Relaxed structures from a DFT study of a Si dangling bond (backed by two Si and one O) near the interface of HfO2/SiO2 on Si(001)

They can include metastable forms and reference structures, such as a clean host or a free molecule. Learned potentials proposed many of the starting structures, and made any amorphous part.

A reaction's end (FH5Hf33O130Si122), relaxed in r2SCAN:
291
Lattice="10.8885 0 0 0 10.8885 0 1.0762 -0.3654 37.9438" pbc="T T T"
O 2.856 2.727 0.122
O 8.326 8.11 0.187
Si 4.037 3.85 0.267
Si 9.467 9.27 0.253
Si 1.598 1.723 0.388
Si 2.029 7.062 0.364
Si 4.136 9.387 0.409
Si 7.207 6.971 0.493
Si 7.521 1.797 0.555
Si 9.194 3.576 0.594
Si 0.259 8.154 1.527
Si 2.841 0.048 1.588
Si 5.682 2.78 1.636
Si 8.49 0.019 1.705
Si 3.042 5.463 1.704
Si 5.64 8.185 1.749
Si 0.115 2.756 1.837
Si 8.32 5.382 1.785
Si 4.279 1.375 2.959
Si 9.799 6.795 2.982
Si 1.546 9.534 2.985
Si 7.044 9.57 3.041
Si 6.936 4.1 3.145
Si 1.57 4.156 3.053
Si 4.353 6.793 3.127
Si 9.794 1.293 3.182
Si 5.638 0.027 4.373
Si 2.939 2.738 4.362
Si 8.359 2.704 4.429
Si 0.226 5.488 4.427
Si 2.922 8.187 4.376
Si 8.418 8.165 4.359
Si 5.657 5.459 4.529
Si 0.269 10.836 4.482
Si 1.617 1.373 5.778
Si 6.99 1.362 5.773
Si 4.26 4.076 5.795
Si 9.743 4.091 5.764
Si 1.577 6.844 5.774
Si 7.07 6.835 5.795
Si 4.295 9.541 5.754
Si 9.747 9.497 5.787
Si 8.372 -0.005 7.106
Si 0.224 2.728 7.123
Si 5.646 2.727 7.133
Si 2.92 5.47 7.127
Si 5.672 8.189 7.129
Si 2.96 0.017 7.152
Si 8.403 5.448 7.156
Si 0.215 8.157 7.157
Si 4.323 1.377 8.52
Si 9.726 1.36 8.47
Si 1.57 4.114 8.487
Si 7.008 4.082 8.492
Si 4.304 6.808 8.486
Si 9.753 6.806 8.533
Si 1.579 9.528 8.494
Si 7.037 9.546 8.499
Si 11.065 -0.022 9.826
Si 8.356 2.706 9.848
Si 2.963 2.783 9.834
Si 5.702 0.023 9.866
Si 5.657 5.445 9.859
Si 11.107 5.442 9.882
Si 2.96 8.179 9.853
Si 8.376 8.176 9.875
Si 1.57 1.379 11.073
Si 9.691 4.084 11.195
Si 1.593 6.82 11.217
Si 6.997 6.815 11.223
Si 4.361 9.536 11.198
Si 7.035 1.358 11.286
Si 4.325 4.104 11.272
Si 9.714 9.536 11.267
Si 2.975 0.086 12.405
Si 11.068 2.655 12.433
Si 2.972 5.514 12.606
Si 8.347 5.461 12.578
Si 5.687 8.182 12.633
Si 11.118 8.173 12.581
Si 8.337 -0.039 12.698
Si 5.685 2.728 12.659
Si 1.536 4.04 13.713
Si 1.676 9.607 13.752
Si 4.287 1.312 13.937
Si 9.793 1.325 13.931
Si 9.741 6.815 13.938
Si 7.02 4.12 14.034
Si 4.26 6.919 14.051
Si 7.008 9.483 14.159
Si 2.629 2.518 15.071
Si 10.946 5.182 15.079
Si 0.564 0.185 15.171
Si 8.736 2.968 15.193
Si 3.284 8.773 15.229
Si 5.1 10.4 15.248
Si 5.855 5.766 15.316
Si 8.246 7.847 15.465
O 1.575 1.391 15.62
O 9.852 4.083 15.687
O 7.066 6.764 15.774
H 0.849 5.808 16.161
O 3.057 3.339 16.408
O 8.183 2.189 16.521
H 5.376 -0.055 16.649
O 11.202 10.248 16.572
O 5.11 5.415 16.723
O 2.494 8.651 16.696
O 8.914 8.106 16.954
Si 1.287 9.363 17.543
O 6.474 3.558 17.89
Si 7.859 2.725 18.013
Si 2.59 3.389 17.957
O 10.028 5.92 17.988
O 1.066 3.984 18.082
Si 5.311 4.656 18.126
Si 9.787 7.511 18.196
O 11.227 8.248 18.234
O 9.222 3.48 18.51
O 2.68 1.903 18.565
O 3.825 4.217 18.641
Si 10.499 4.504 18.647
O 1.966 10.265 18.703
O 7.443 1.513 18.974
O 5.946 5.581 19.296
Si 2.069 0.771 19.525
O 9.005 7.749 19.629
O 0.568 1.293 19.889
O 6.666 10.083 19.986
O 10.723 4.761 20.219
Si 7.533 0.557 20.258
O 9.129 0.27 20.44
Si 6.384 5.199 20.81
O 2.934 0.598 20.875
Si 10.392 1.048 21.054
O 7.829 4.544 21.085
Si 9.197 8.004 21.223
Hf 5.996 8.813 21.316
O 5.282 4.166 21.441
O 6.379 6.673 21.511
O 10.365 8.968 21.587
O 7.078 1.223 21.65
O 3.252 5.771 21.666
Hf 9.718 4.48 21.827
O 10.031 2.432 21.899
O 4.144 8.245 21.884
O 9.322 6.594 22.079
O 7.856 8.583 22.053
O 2.846 3.157 22.171
Si 3.886 4.378 22.195
O 1.546 7.708 22.154
O 11.047 0.295 22.335
Si 3.011 7.198 22.372
O 5.39 10.292 22.578
Hf 3.145 1.048 22.788
O 11.29 4.828 23.147
Hf 0.69 9.248 23.125
Hf 7.581 6.65 23.331
O 2.582 9.969 23.289
Hf 6.576 0.864 23.536
O 4.899 1.972 23.584
O 1.589 1.827 23.738
O 6.468 5.022 23.822
O 3.838 4.614 23.853
Hf 10.433 1.554 23.956
O 8.407 1.997 24.007
O 8.858 4.879 23.951
O 3.344 7.221 24.048
O 5.878 7.63 24.039
Hf 4.436 9.208 24.127
Hf 1.843 3.842 24.175
Hf 10.428 6.047 24.733
O 11.46 7.843 24.662
O 10.632 10.617 24.732
O 8.727 7.467 24.787
O 6.22 10.161 24.891
Hf 7.502 3.621 25.014
Hf 5.037 5.938 24.985
O 3.714 0.348 25.059
O 10.995 3.086 25.259
O 6.579 1.686 25.546
O 1.376 5.494 25.469
Hf 4.538 2.213 25.719
O 2.714 3.024 25.902
O 5.585 4.025 25.931
Hf 2.154 7.33 26.011
O 3.714 8.785 26.031
O 6.695 6.288 26.325
O 3.757 6.035 26.509
O 8.603 9.782 26.521
O 9.784 6.008 26.608
Hf 6.821 -0.227 26.753
O 1.454 0.788 26.848
Hf 8.296 7.599 26.781
Hf 10.521 10.436 26.787
O 7.991 3.771 26.908
O 1.279 9.133 26.869
Hf 3.019 10.487 26.905
O 9.919 1.467 27.034
Hf 0.934 2.728 27.157
O 4.689 0.905 27.351
O 6.491 8.835 27.554
Hf 6.505 4.931 27.891
O 9.969 7.955 28.021
O 1.942 6.917 28.071
O 7.263 1.146 28.191
O 10.384 3.927 28.202
O 2.233 3.806 28.32
Hf 8.873 2.508 28.38
O 4.899 3.687 28.455
Hf 3.376 5.483 28.494
O 8.017 6.186 28.549
Hf 9.949 5.866 28.751
O 5.217 6.41 28.849
O 2.77 9.732 28.871
O 10.616 10.346 28.869
Hf 0.828 8.522 28.976
Hf 5.594 1.894 29.201
O 0.914 1.881 29.34
O 7.292 3.481 29.404
Hf 5.761 8.351 29.38
O 5.403 10.502 29.663
O 3.718 1.523 29.883
O 11.064 6.943 30.112
Hf 2.344 2.98 30.198
O 9.272 1.894 30.274
O 2.9 5.125 30.383
O 7.374 8.221 30.361
Hf 3.595 10.392 30.522
Hf 10.892 0.499 30.582
O 9.525 4.679 30.741
O 4.405 8.488 30.896
O 0.903 9.368 30.883
O 5.84 2.506 31.234
Hf 7.917 3.254 31.397
O 1.938 0.863 31.586
O 1.042 3.698 31.651
Si 7.7 8.414 31.932
Si 10.564 4.514 31.959
O 3.492 3.386 32.069
O 7.052 4.934 32.079
Hf 11.149 7.876 32.136
O 9.159 7.846 32.196
O 9.87 0.094 32.268
O 2.39 7.217 32.251
O 7.452 9.959 32.31
Si 4.817 2.593 32.508
Hf 2.502 5.187 32.457
O 7.801 1.713 32.622
O 11.229 5.823 32.621
O 6.487 7.596 32.743
O 3.167 9.834 32.68
Si 8.4 0.252 32.919
O 4.241 1.105 32.857
Hf 4.052 7.967 32.912
Si 2.723 0.475 32.993
O 4.708 5.962 32.96
O 9.744 3.607 33.063
Si 6.361 5.947 33.096
O 5.429 3.303 33.841
O 11.184 8.717 33.93
O 1.86 0.822 34.272
O 2.434 5.224 34.419
O 8.263 0.072 34.541
O 7.164 5.85 34.511
Si 9.968 3.452 34.727
O 3.372 7.661 34.834
O 11.496 2.915 35.07
O 9.232 7.479 35.238
O 3.471 2.534 35.312
O 8.777 2.518 35.251
O 9.616 4.927 35.277
Si 1.936 1.963 35.43
Si 5.099 2.783 35.37
Si 2.411 6.46 35.449
Si 10.73 8.145 35.362
O 6.197 1.571 35.521
Si 8.463 6.07 35.475
H 3.58 9.076 35.493
Si 7.806 1.244 35.556
F 3.839 9.998 35.62
O 11.793 6.981 35.736
O 5.426 3.803 36.605
O 10.793 9.23 36.598
O 1.836 1.283 36.896
O 2.861 5.902 36.904
O 7.848 6.002 36.976
O 8.165 0.781 37.052
H 10.749 3.638 37.208
H 5.932 9.584 37.185
O 4.131 7.888 37.847

A reaction's end (FH5Hf33O130Si122), relaxed in r2SCAN:
291
Lattice="10.8885 0 0 0 10.8885 0 1.0762 -0.3654 37.9438" pbc="T T T"
O 2.852 2.735 0.151
O 8.318 8.114 0.204
Si 4.035 3.856 0.29
Si 9.461 9.271 0.267
Si 1.583 1.746 0.419
Si 1.989 7.036 0.39
Si 7.203 6.97 0.496
Si 4.079 9.37 0.472
Si 7.516 1.804 0.572
Si 9.183 3.586 0.613
Si 2.81 0.065 1.622
Si 0.236 8.148 1.553
Si 8.485 0.023 1.719
Si 5.675 2.78 1.656
Si 3.029 5.459 1.73
Si 8.306 5.388 1.805
Si 5.641 8.187 1.756
Si 0.1 2.77 1.864
Si 4.271 1.38 2.983
Si 9.781 6.796 3.01
Si 1.526 9.53 3.01
Si 1.562 4.158 3.083
Si 4.34 6.801 3.14
Si 7.036 9.576 3.055
Si 9.784 1.295 3.202
Si 6.925 4.103 3.166
Si 5.628 0.028 4.393
Si 2.929 2.739 4.388
Si 8.349 2.707 4.449
Si 2.912 8.19 4.397
Si 8.403 8.169 4.382
Si 0.214 5.491 4.451
Si 5.645 5.465 4.546
Si 0.256 10.838 4.505
Si 1.607 1.373 5.801
Si 6.98 1.365 5.793
Si 4.25 4.082 5.816
Si 9.732 4.092 5.787
Si 1.567 6.847 5.795
Si 7.056 6.838 5.817
Si 4.285 9.544 5.775
Si 9.734 9.5 5.809
Si 8.36 -0.001 7.128
Si 0.213 2.729 7.146
Si 2.909 5.473 7.149
Si 2.951 0.019 7.174
Si 5.636 2.731 7.153
Si 8.392 5.451 7.176
Si 0.204 8.161 7.178
Si 5.661 8.192 7.152
Si 4.314 1.381 8.54
Si 9.716 1.362 8.492
Si 1.56 4.116 8.508
Si 6.998 4.084 8.514
Si 4.293 6.811 8.508
Si 1.569 9.53 8.515
Si 7.026 9.548 8.52
Si 9.743 6.809 8.553
Si 11.055 -0.019 9.847
Si 5.693 0.027 9.887
Si 8.346 2.709 9.869
Si 2.954 2.786 9.854
Si 5.648 5.448 9.88
Si 11.097 5.444 9.903
Si 2.95 8.182 9.875
Si 8.367 8.178 9.896
Si 1.561 1.382 11.093
Si 9.682 4.086 11.216
Si 1.584 6.822 11.238
Si 6.988 6.817 11.244
Si 4.352 9.538 11.218
Si 7.026 1.361 11.307
Si 4.316 4.106 11.293
Si 9.705 9.538 11.287
Si 2.966 0.088 12.425
Si 11.06 2.657 12.454
Si 2.964 5.517 12.627
Si 8.338 5.462 12.599
Si 11.109 8.176 12.602
Si 8.328 -0.037 12.718
Si 5.676 2.731 12.68
Si 5.679 8.184 12.653
Si 1.528 4.043 13.733
Si 1.667 9.61 13.772
Si 4.278 1.314 13.957
Si 9.785 1.326 13.951
Si 9.732 6.817 13.957
Si 7.011 4.122 14.055
Si 4.252 6.922 14.071
Si 7 9.485 14.18
Si 2.622 2.52 15.091
Si 10.938 5.184 15.099
Si 0.557 0.187 15.191
Si 8.728 2.969 15.214
Si 3.276 8.775 15.249
Si 5.846 5.769 15.337
Si 5.093 10.403 15.268
Si 8.239 7.849 15.486
O 1.567 1.394 15.638
O 9.845 4.085 15.704
O 7.058 6.767 15.791
H 0.843 5.811 16.179
O 3.052 3.342 16.427
O 8.179 2.188 16.541
O 11.196 10.25 16.591
H 5.368 -0.052 16.668
O 5.101 5.42 16.744
O 2.487 8.654 16.715
O 8.909 8.107 16.972
Si 1.281 9.365 17.565
O 6.473 3.565 17.9
Si 7.854 2.728 18.033
Si 2.586 3.391 17.977
O 10.025 5.921 18.004
O 1.063 3.985 18.099
Si 5.308 4.659 18.145
Si 9.782 7.511 18.216
O 11.222 8.249 18.252
O 9.219 3.481 18.526
O 2.678 1.903 18.58
O 3.822 4.217 18.66
Si 10.496 4.506 18.667
O 1.962 10.267 18.722
O 7.433 1.521 18.996
O 5.943 5.583 19.314
Si 2.068 0.773 19.545
O 8.999 7.749 19.646
O 0.568 1.298 19.909
O 6.666 10.085 20.003
O 10.722 4.764 20.236
Si 7.531 0.56 20.277
O 9.129 0.277 20.449
Si 6.386 5.202 20.829
O 2.934 0.6 20.893
Si 10.389 1.052 21.072
O 7.83 4.545 21.099
Si 9.196 8.006 21.241
Hf 5.997 8.816 21.335
O 5.283 4.169 21.459
O 6.382 6.677 21.528
O 10.368 8.969 21.596
O 7.081 1.223 21.671
O 3.253 5.772 21.681
Hf 9.717 4.482 21.848
O 10.03 2.435 21.916
O 4.144 8.247 21.895
O 9.322 6.597 22.097
O 7.858 8.588 22.072
O 2.849 3.158 22.188
Si 3.887 4.38 22.213
O 1.547 7.71 22.167
O 11.04 0.297 22.353
Si 3.012 7.2 22.386
O 5.389 10.295 22.595
Hf 3.148 1.05 22.808
Hf 0.69 9.249 23.138
O 11.291 4.83 23.163
O 2.581 9.971 23.304
Hf 7.582 6.655 23.352
Hf 6.577 0.865 23.558
O 4.902 1.976 23.601
O 1.588 1.828 23.752
O 6.469 5.027 23.837
O 3.838 4.617 23.87
Hf 10.433 1.556 23.976
O 8.407 2 24.025
O 8.859 4.881 23.968
O 3.345 7.224 24.061
O 5.879 7.634 24.054
Hf 4.435 9.211 24.143
Hf 1.843 3.843 24.192
O 11.459 7.843 24.674
O 10.631 10.617 24.747
Hf 10.428 6.048 24.753
O 8.728 7.468 24.807
O 6.219 10.163 24.91
Hf 7.5 3.624 25.03
Hf 5.039 5.941 25.001
O 3.715 0.352 25.07
O 10.997 3.089 25.276
O 1.378 5.496 25.483
O 6.579 1.688 25.564
Hf 4.54 2.217 25.737
O 2.714 3.026 25.918
O 5.585 4.028 25.947
Hf 2.154 7.333 26.024
O 3.713 8.788 26.044
O 6.696 6.289 26.343
O 3.759 6.04 26.524
O 8.6 9.782 26.541
O 9.788 6.01 26.627
Hf 6.817 -0.231 26.775
Hf 8.296 7.6 26.804
Hf 10.519 10.437 26.802
O 1.453 0.79 26.863
O 7.991 3.775 26.922
O 1.278 9.135 26.88
Hf 3.019 10.489 26.918
O 9.919 1.468 27.046
Hf 0.937 2.731 27.177
O 4.685 0.907 27.367
O 6.486 8.834 27.575
Hf 6.506 4.933 27.913
O 9.971 7.957 28.039
O 1.942 6.918 28.081
O 7.262 1.147 28.208
O 10.385 3.929 28.218
O 2.237 3.811 28.336
Hf 8.871 2.512 28.388
O 4.901 3.687 28.475
Hf 3.379 5.489 28.509
O 8.023 6.184 28.567
Hf 9.957 5.871 28.772
O 5.222 6.411 28.869
O 2.781 9.722 28.876
O 10.618 10.349 28.884
Hf 0.835 8.527 28.987
Hf 5.591 1.89 29.221
O 0.921 1.886 29.353
O 7.296 3.483 29.42
Hf 5.762 8.353 29.412
O 5.401 10.507 29.676
O 3.718 1.522 29.912
O 11.08 6.953 30.128
Hf 2.35 2.99 30.219
O 9.276 1.895 30.284
O 2.902 5.136 30.395
O 7.398 8.241 30.361
Hf 3.592 10.378 30.537
Hf 10.894 0.51 30.591
O 9.536 4.686 30.757
O 4.424 8.505 30.935
O 0.934 9.387 30.889
O 5.85 2.499 31.254
Hf 7.929 3.252 31.407
O 1.922 0.901 31.613
O 1.056 3.715 31.668
Si 7.731 8.413 31.933
Si 10.579 4.53 31.974
O 3.508 3.405 32.079
O 7.058 4.922 32.09
O 9.194 7.862 32.192
Hf 11.189 7.893 32.152
O 9.884 0.1 32.286
O 2.406 7.243 32.289
O 7.466 9.955 32.333
Si 4.824 2.604 32.523
Hf 2.524 5.219 32.473
O 7.813 1.713 32.639
O 11.24 5.84 32.636
O 6.53 7.582 32.737
O 3.148 9.853 32.693
Si 8.413 0.254 32.934
O 4.238 1.122 32.888
Si 2.716 0.494 32.998
O 4.722 5.977 32.971
Hf 4.073 7.999 33.009
O 9.758 3.614 33.076
Si 6.374 5.948 33.099
O 5.432 3.315 33.859
O 11.19 8.732 33.95
H 5.585 9.635 34.114
O 1.904 0.795 34.325
O 2.427 5.2 34.438
O 7.175 5.844 34.518
O 8.261 0.074 34.558
Si 9.973 3.454 34.736
H 5.195 9.375 34.704
O 3.389 7.622 34.848
O 11.497 2.901 35.085
O 3.479 2.542 35.344
O 8.777 2.524 35.259
O 9.627 4.926 35.295
O 9.24 7.479 35.253
Si 5.106 2.799 35.387
Si 10.741 8.144 35.374
O 6.195 1.576 35.536
Si 1.943 1.971 35.452
Si 8.472 6.07 35.481
Si 2.418 6.452 35.457
Si 7.808 1.25 35.569
O 11.798 6.977 35.748
O 5.43 3.808 36.63
O 10.799 9.227 36.617
O 1.846 1.281 36.918
O 2.849 5.889 36.924
O 7.852 5.998 36.983
O 8.172 0.798 37.067
F 5.83 9.603 37.09
H 10.747 3.644 37.229
O 4.092 7.881 37.92

A reaction's end (FH5Hf33O130Si122), relaxed in HSE06:
291
Lattice="10.8885 0 0 0 10.8885 0 1.0762 -0.3654 37.9438" pbc="T T T"
O 2.834 2.695 0.18
O 8.288 8.086 0.242
Si 4.013 3.817 0.294
Si 9.437 9.232 0.296
Si 1.57 1.697 0.418
Si 1.944 6.999 0.423
Si 4.04 9.319 0.408
Si 7.17 6.942 0.51
Si 7.494 1.775 0.572
Si 9.156 3.551 0.629
Si 2.791 0.004 1.611
Si 0.209 8.122 1.587
Si 8.454 -0.008 1.724
Si 5.652 2.746 1.659
Si 3.018 5.429 1.738
Si 5.585 8.154 1.744
Si 8.277 5.356 1.812
Si 0.08 2.729 1.858
Si 4.245 1.337 2.969
Si 9.75 6.759 3.018
Si 1.504 9.507 3.022
Si 6.992 9.545 3.04
Si 1.534 4.127 3.073
Si 4.318 6.771 3.15
Si 9.758 1.266 3.199
Si 6.897 4.071 3.166
Si 5.601 0 4.384
Si 2.905 2.705 4.369
Si 8.326 2.68 4.441
Si 0.191 5.458 4.447
Si 8.367 8.142 4.368
Si 2.889 8.163 4.398
Si 5.624 5.435 4.546
Si 0.229 10.815 4.505
Si 6.956 1.337 5.779
Si 1.584 1.35 5.79
Si 4.223 4.05 5.801
Si 9.709 4.064 5.778
Si 1.542 6.819 5.786
Si 7.034 6.812 5.81
Si 4.263 9.519 5.768
Si 9.703 9.472 5.794
Si 8.337 -0.024 7.111
Si 5.614 2.706 7.135
Si 11.081 2.707 7.132
Si 2.888 5.447 7.132
Si 5.64 8.169 7.139
Si 2.93 -0.002 7.159
Si 8.373 5.428 7.163
Si 11.068 8.137 7.16
Si 9.694 1.341 8.471
Si 4.294 1.36 8.522
Si 1.539 4.096 8.49
Si 6.977 4.062 8.492
Si 4.272 6.788 8.487
Si 9.723 6.787 8.536
Si 1.547 9.509 8.492
Si 7.006 9.528 8.502
Si 11.037 -0.038 9.82
Si 8.328 2.691 9.844
Si 2.936 2.769 9.831
Si 2.931 8.165 9.848
Si 5.675 0.008 9.865
Si 5.629 5.428 9.852
Si 11.081 5.427 9.882
Si 8.349 8.161 9.873
Si 1.543 1.363 11.062
Si 9.664 4.07 11.187
Si 1.569 6.808 11.21
Si 6.968 6.801 11.213
Si 4.335 9.52 11.191
Si 7.009 1.345 11.28
Si 4.299 4.092 11.264
Si 9.688 9.523 11.258
Si 2.951 0.075 12.391
Si 11.044 2.642 12.419
Si 5.661 2.719 12.647
Si 2.954 5.509 12.595
Si 8.322 5.452 12.563
Si 5.665 8.169 12.622
Si 11.095 8.165 12.567
Si 8.315 -0.051 12.685
Si 1.515 4.032 13.688
Si 1.654 9.599 13.736
Si 4.263 1.303 13.918
Si 9.77 1.314 13.916
Si 9.716 6.809 13.915
Si 6.996 4.114 14.015
Si 4.241 6.912 14.042
Si 6.99 9.468 14.14
Si 10.922 5.174 15.046
Si 2.611 2.517 15.05
Si 0.549 0.183 15.15
Si 8.712 2.962 15.169
Si 3.27 8.771 15.207
Si 5.085 10.391 15.218
Si 5.844 5.763 15.304
Si 8.234 7.842 15.453
O 1.553 1.393 15.581
O 9.826 4.079 15.64
O 7.055 6.761 15.746
H 0.819 5.795 16.133
O 3.033 3.34 16.385
O 8.167 2.197 16.504
H 5.362 -0.069 16.618
O 11.202 10.257 16.554
O 5.114 5.412 16.715
O 2.493 8.669 16.678
O 8.907 8.1 16.936
Si 1.288 9.378 17.528
Si 2.582 3.398 17.937
O 6.477 3.564 17.885
Si 7.863 2.736 17.997
O 10.037 5.937 17.981
O 1.067 4.007 18.069
Si 5.314 4.657 18.12
Si 9.79 7.525 18.183
O 11.227 8.263 18.206
O 2.661 1.914 18.541
O 9.224 3.5 18.473
O 3.825 4.214 18.614
Si 10.5 4.519 18.637
O 1.963 10.28 18.687
O 7.463 1.526 18.962
O 5.94 5.58 19.293
Si 2.063 0.785 19.512
O 9.025 7.777 19.618
O 0.563 1.297 19.882
O 6.673 10.106 19.975
O 10.711 4.76 20.207
Si 7.538 0.577 20.251
O 9.131 0.292 20.446
Si 6.385 5.218 20.81
O 2.933 0.63 20.856
Si 10.395 1.067 21.055
O 7.826 4.566 21.09
Si 9.207 8.021 21.215
Hf 6.004 8.832 21.302
O 5.282 4.198 21.449
O 6.382 6.695 21.499
O 7.077 1.247 21.635
O 10.369 8.98 21.603
O 3.257 5.804 21.677
Hf 9.719 4.502 21.828
O 10.041 2.452 21.895
O 4.158 8.272 21.876
O 7.863 8.592 22.035
O 9.324 6.61 22.063
O 2.854 3.195 22.177
Si 3.891 4.413 22.206
O 1.566 7.747 22.155
O 11.051 0.319 22.334
Si 3.026 7.234 22.376
O 5.422 10.301 22.576
Hf 3.14 1.082 22.771
Hf 0.705 9.279 23.127
O 11.283 4.845 23.151
Hf 7.588 6.678 23.326
O 2.602 10.005 23.279
Hf 6.585 0.894 23.523
O 4.895 1.98 23.567
O 1.595 1.863 23.726
O 6.478 5.056 23.833
O 3.848 4.645 23.859
O 8.862 4.911 23.947
Hf 10.446 1.593 23.953
O 8.414 2.031 24.003
O 3.361 7.259 24.046
O 5.89 7.654 24.041
Hf 4.452 9.242 24.128
Hf 1.848 3.875 24.185
O 10.648 -0.228 24.73
Hf 10.434 6.077 24.735
O 11.468 7.875 24.661
O 8.735 7.48 24.785
O 6.235 10.202 24.89
Hf 7.505 3.655 25.02
Hf 5.051 5.966 24.998
O 3.725 0.374 25.065
O 11.015 3.111 25.265
O 6.581 1.727 25.522
O 1.388 5.533 25.455
Hf 4.542 2.239 25.7
O 2.721 3.057 25.904
O 5.59 4.054 25.939
Hf 2.166 7.366 26.012
O 3.719 8.822 26.024
O 6.706 6.321 26.34
O 3.768 6.078 26.516
O 8.63 9.807 26.523
O 9.803 6.048 26.613
Hf 6.853 -0.194 26.745
Hf 8.322 7.619 26.789
Hf 10.546 10.485 26.786
O 1.474 0.824 26.859
O 7.989 3.807 26.914
O 1.293 9.172 26.87
Hf 3.036 10.519 26.911
O 9.938 1.51 27.039
Hf 0.955 2.764 27.179
O 4.693 0.963 27.345
O 6.511 8.884 27.556
Hf 6.522 4.976 27.913
O 9.985 7.969 28.042
O 1.957 6.957 28.06
O 7.268 1.193 28.174
O 10.391 3.969 28.208
O 2.248 3.86 28.337
Hf 8.88 2.552 28.373
O 4.916 3.758 28.498
Hf 3.398 5.535 28.505
O 8.044 6.212 28.555
Hf 9.98 5.91 28.772
O 5.235 6.479 28.864
O 2.81 9.743 28.873
O 10.636 10.379 28.855
Hf 0.845 8.56 28.975
Hf 5.603 1.931 29.201
O 0.932 1.933 29.337
O 7.307 3.507 29.415
Hf 5.81 8.417 29.393
O 5.413 10.553 29.644
O 3.728 1.568 29.89
O 11.122 6.98 30.119
Hf 2.356 3.039 30.218
O 9.278 1.912 30.26
O 7.463 8.309 30.306
O 2.894 5.209 30.393
Hf 3.607 10.449 30.52
Hf 10.899 0.543 30.569
O 9.557 4.699 30.785
O 0.922 9.424 30.864
O 4.505 8.582 30.965
O 5.876 2.482 31.248
Hf 7.949 3.256 31.404
O 1.905 0.97 31.581
O 1.092 3.759 31.675
Si 7.803 8.432 31.883
O 3.565 3.48 32.034
Si 10.612 4.558 31.993
O 7.036 4.889 32.112
O 9.26 7.882 32.15
Hf 11.256 7.932 32.163
O 9.927 0.143 32.283
O 7.538 9.963 32.299
O 2.444 7.309 32.416
Si 4.83 2.616 32.498
Hf 2.575 5.303 32.463
O 7.855 1.726 32.637
O 11.28 5.877 32.625
O 6.609 7.553 32.631
O 3.069 9.883 32.592
O 4.2 1.147 32.83
Si 8.452 0.264 32.925
Si 2.688 0.516 32.959
O 4.745 6.059 33.032
Hf 4.241 8.131 32.96
O 9.806 3.639 33.102
Si 6.399 5.966 33.09
O 5.416 3.289 33.862
O 11.182 8.711 33.994
O 1.887 0.803 34.297
F 5.097 9.214 34.311
O 2.387 5.139 34.446
O 8.301 0.082 34.546
O 7.169 5.859 34.519
Si 9.982 3.454 34.756
O 3.305 7.51 35.041
O 11.498 2.893 35.13
O 8.79 2.518 35.27
O 9.605 4.92 35.32
O 9.191 7.481 35.273
O 3.478 2.501 35.356
Si 5.102 2.764 35.383
Si 10.694 8.116 35.392
O 6.212 1.568 35.533
Si 1.94 1.943 35.454
Si 8.449 6.061 35.496
Si 2.265 6.283 35.538
Si 7.822 1.241 35.557
O 11.687 6.886 35.766
H 3.757 7.953 35.772
O 5.402 3.769 36.639
O 10.798 9.172 36.65
O 1.852 1.231 36.91
O 2.699 5.777 37.012
O 7.824 5.982 36.994
O 8.16 0.78 37.061
H 5.767 9.527 37.146
H 10.707 3.614 37.244
O 4.024 7.826 37.803
